Relaxed structures: Pnma Pd3B(010) on I4/mcm Mo2B(101)

3 cells of Pd3B(010) on 4 of Mo2B(101), with [100] along [010]; the film is strained by +1.1% and +0.2% in the plane and −0.4% along its normal. The learned potential PET-MAD placed the film on the substrate, for up to three pairs of terminations. DFT then relaxed up to 6 Å on each side of the interface, with the rest of the substrate held and the rest of the film rigid, and the same atoms of each slab alone.

The interface (52 B, 56 Mo and 72 Pd atoms), relaxed in r2SCAN+rVV10:
180
Lattice="-3.3442 4.4086 0 -11.6238 -8.8172 0 0 0 40.32" pbc="T T F"
Mo -13.916 -4.931 6.891
Mo -9.338 -4.931 6.891
Mo -8.104 -0.523 6.891
Mo -3.526 -0.523 6.891
B -9.584 -7.236 7.193
B -8.35 -2.828 7.193
B -3.772 -2.828 7.193
B -2.538 1.581 7.193
Mo -11.783 -6.59 7.329
Mo -10.549 -2.182 7.329
Mo -5.971 -2.182 7.329
Mo -4.737 2.227 7.329
Mo -11.671 -4.273 8.508
Mo -7.094 -4.273 8.508
Mo -5.86 0.136 8.508
Mo -1.282 0.136 8.508
B -10.565 -7.969 8.713
B -9.331 -3.56 8.713
B -4.753 -3.56 8.713
B -3.519 0.849 8.713
Mo -9.493 -5.952 9.141
Mo -8.26 -1.543 9.141
Mo -3.682 -1.543 9.141
Mo -2.448 2.866 9.141
Mo -11.822 -6.693 10.31
Mo -10.588 -2.284 10.31
Mo -6.01 -2.284 10.31
Mo -4.776 2.125 10.31
B -10.725 -4.649 10.691
B -6.147 -4.649 10.691
B -4.913 -0.241 10.691
B -0.335 -0.24 10.691
Mo -12.969 -4.036 10.9
Mo -8.39 -4.036 10.9
Mo -7.157 0.372 10.9
Mo -2.579 0.372 10.9
Mo -9.594 -6.098 12.123
Mo -8.36 -1.69 12.123
Mo -3.782 -1.69 12.123
Mo -2.549 2.719 12.123
B -11.883 -5.541 12.413
B -7.305 -5.541 12.413
B -6.071 -1.133 12.413
B -1.493 -1.133 12.413
Mo -11.964 -7.896 12.702
Mo -10.73 -3.487 12.702
Mo -6.152 -3.487 12.702
Mo -4.918 0.921 12.702
Mo -8.46 -4.075 13.896
Mo -7.21 0.341 13.893
Mo -13.045 -4.102 13.971
Mo -2.635 0.307 13.994
B -8.485 -6.412 14.112
B -7.227 -1.973 14.085
B -13.063 -6.442 14.192
B -2.661 -2.019 14.189
Mo -10.8 -5.95 14.523
Mo -9.554 -1.511 14.466
Mo -4.968 -1.472 14.524
Mo -3.738 2.895 14.567
Mo -10.888 -3.53 15.638
Mo -6.309 -3.524 15.58
Mo -12.084 -7.953 15.806
Mo -5.035 0.867 15.766
B -8.626 -3.042 16.044
B -4.072 -3.036 16.013
B -9.843 -7.454 16.207
Mo -8.581 -5.371 16.232
Mo -7.335 -0.991 16.215
B -2.793 1.324 16.22
Mo -13.15 -5.406 16.373
Mo -2.754 -1.028 16.386
Mo -9.7 -1.479 17.349
B -5.116 -3.859 17.446
Mo -10.827 -5.782 17.517
B -9.575 -3.785 17.535
Mo -5.108 -1.629 17.608
B -14.155 -3.81 17.704
B -3.796 0.52 17.696
Mo -3.784 2.808 17.68
Mo -7.346 -3.288 17.929
Mo -6.367 0.897 17.974
Mo -11.766 -3.281 18.054
Mo -1.529 0.996 18.192
Pd -13.087 -5.348 19.264
Pd -2.647 -1.196 19.297
Pd -8.975 -0.137 19.451
Pd -9.229 -2.888 19.59
Pd -10.631 -7.202 19.654
Pd -4.725 0.383 19.748
Pd -6.667 -1.644 20.35
Pd -8.178 -5.955 20.441
Pd -10.814 -4.635 20.71
Pd -0.577 -0.229 20.737
Pd -4.003 -3.019 20.821
B -12.333 -6.674 20.892
Pd -2.729 1.595 20.862
B -4.874 2.317 20.961
B -12.416 -3.318 21.138
B -8.759 -4.129 21.274
B -4.829 -1.146 21.259
B -8.261 -0.526 21.334
Pd -6.77 -4.001 21.998
Pd -13.02 -5.127 22.169
Pd -9.033 -2.242 22.192
Pd -2.899 -0.97 22.169
Pd -10.72 -6.939 22.282
Pd -5.157 0.721 22.326
Pd -9.238 -4.795 23.245
Pd -11.491 -3.016 23.203
Pd -5.392 -1.873 23.227
Pd -7.624 -0.091 23.282
Pd -1.48 1.081 23.291
Pd -3.737 2.848 23.281
B -9.518 -6.504 24.626
B -13.638 -6.148 24.624
Pd -11.563 -5.631 24.624
Pd -13.943 -3.956 24.625
B -5.643 -3.565 24.626
B -9.764 -3.209 24.624
Pd -7.688 -2.692 24.624
Pd -10.068 -1.017 24.625
B -1.768 -0.626 24.626
B -5.889 -0.27 24.624
Pd -3.814 0.247 24.624
Pd -6.194 1.922 24.625
Pd -9.239 -4.829 25.979
Pd -11.474 -3.059 25.981
Pd -5.365 -1.89 25.979
Pd -7.599 -0.12 25.981
Pd -1.49 1.049 25.979
Pd -3.725 2.819 25.981
Pd -10.698 -6.929 27.059
Pd -12.934 -5.159 27.056
Pd -6.824 -3.99 27.059
Pd -9.059 -2.22 27.056
Pd -2.949 -1.05 27.059
Pd -5.184 0.719 27.056
B -12.411 -6.779 28.413
Pd -8.23 -6.028 28.413
Pd -10.61 -4.358 28.413
B -8.537 -3.84 28.413
B -12.651 -3.482 28.412
Pd -4.356 -3.088 28.413
Pd -6.736 -1.419 28.413
B -4.662 -0.901 28.413
B -8.776 -0.543 28.412
Pd -0.481 -0.149 28.413
Pd -2.861 1.52 28.413
B -4.902 2.396 28.412
Pd -10.699 -6.965 29.776
Pd -12.921 -5.18 29.774
Pd -6.825 -4.026 29.776
Pd -9.046 -2.241 29.774
Pd -2.95 -1.087 29.776
Pd -5.172 0.698 29.774
Pd -9.257 -4.848 30.789
Pd -11.475 -3.058 30.791
Pd -5.382 -1.909 30.789
Pd -7.601 -0.119 30.791
Pd -1.508 1.03 30.789
Pd -3.726 2.82 30.791
B -9.528 -6.535 32.148
B -5.653 -3.596 32.148
B -9.778 -3.253 32.149
B -1.779 -0.657 32.148
B -5.903 -0.314 32.149
B -2.029 2.625 32.149
Pd -11.595 -5.686 32.235
Pd -13.914 -3.973 32.236
Pd -7.72 -2.747 32.235
Pd -10.04 -1.034 32.236
Pd -3.846 0.192 32.235
Pd -6.165 1.905 32.236
Pd -9.203 -4.892 33.448
Pd -11.453 -3.124 33.449
Pd -5.329 -1.953 33.448
Pd -7.578 -0.185 33.449
Pd -1.454 0.986 33.448
Pd -3.703 2.754 33.449

The strained slab of Pnma Pd3B(010) alone (24 B and 72 Pd atoms), relaxed in r2SCAN+rVV10:
96
Lattice="-3.3442 4.4086 0 -11.6238 -8.8172 0 0 0 26.88" pbc="T T F"
Pd -10.673 -6.89 6.499
Pd -12.929 -5.13 6.5
Pd -6.798 -3.951 6.499
Pd -9.054 -2.19 6.5
Pd -2.924 -1.012 6.499
Pd -5.18 0.749 6.5
B -12.359 -6.762 7.79
Pd -8.206 -6.028 7.753
Pd -10.549 -4.332 7.751
B -8.484 -3.823 7.79
B -12.598 -3.47 7.787
Pd -4.332 -3.089 7.753
Pd -6.674 -1.393 7.751
B -4.609 -0.884 7.79
B -8.723 -0.531 7.787
Pd -0.457 -0.15 7.753
Pd -2.8 1.546 7.751
B -4.849 2.408 7.787
Pd -10.651 -6.929 9.154
Pd -12.895 -5.159 9.155
Pd -6.776 -3.99 9.154
Pd -9.021 -2.22 9.155
Pd -2.902 -1.051 9.154
Pd -5.146 0.72 9.155
Pd -9.191 -4.823 10.196
Pd -11.441 -3.06 10.197
Pd -5.316 -1.884 10.196
Pd -7.566 -0.121 10.197
Pd -1.441 1.055 10.196
Pd -3.692 2.818 10.197
B -9.483 -6.511 11.548
B -13.604 -6.156 11.546
Pd -11.528 -5.638 11.546
Pd -13.909 -3.963 11.546
B -5.609 -3.572 11.548
B -9.729 -3.217 11.546
Pd -7.654 -2.699 11.546
Pd -10.034 -1.024 11.546
B -1.734 -0.633 11.548
B -5.854 -0.277 11.546
Pd -3.779 0.24 11.546
Pd -6.159 1.915 11.546
Pd -9.205 -4.837 12.901
Pd -11.439 -3.067 12.903
Pd -5.33 -1.897 12.901
Pd -7.565 -0.128 12.903
Pd -1.456 1.041 12.901
Pd -3.69 2.811 12.903
Pd -10.664 -6.936 13.981
Pd -12.899 -5.166 13.978
Pd -6.789 -3.997 13.981
Pd -9.024 -2.227 13.978
Pd -2.915 -1.058 13.981
Pd -5.15 0.712 13.978
B -12.377 -6.786 15.335
Pd -8.196 -6.035 15.335
Pd -10.576 -4.365 15.335
B -8.502 -3.847 15.335
B -12.616 -3.489 15.334
Pd -4.321 -3.096 15.335
Pd -6.701 -1.426 15.335
B -4.628 -0.908 15.335
B -8.742 -0.55 15.334
Pd -0.447 -0.157 15.335
Pd -2.827 1.513 15.335
B -4.867 2.389 15.334
Pd -10.665 -6.973 16.698
Pd -12.886 -5.187 16.696
Pd -6.79 -4.034 16.698
Pd -9.012 -2.248 16.696
Pd -2.916 -1.095 16.698
Pd -5.137 0.691 16.696
Pd -9.222 -4.855 17.711
Pd -11.441 -3.065 17.713
Pd -5.348 -1.916 17.711
Pd -7.566 -0.126 17.713
Pd -1.473 1.023 17.711
Pd -3.692 2.813 17.713
B -9.493 -6.542 19.07
B -5.619 -3.603 19.07
B -9.743 -3.26 19.071
B -1.744 -0.664 19.07
B -5.869 -0.321 19.071
B -1.994 2.618 19.071
Pd -11.56 -5.694 19.157
Pd -13.88 -3.981 19.158
Pd -7.686 -2.755 19.157
Pd -10.005 -1.042 19.158
Pd -3.811 0.185 19.157
Pd -6.131 1.898 19.158
Pd -9.169 -4.899 20.37
Pd -11.418 -3.131 20.371
Pd -5.294 -1.96 20.37
Pd -7.543 -0.192 20.371
Pd -1.42 0.979 20.37
Pd -3.669 2.747 20.371
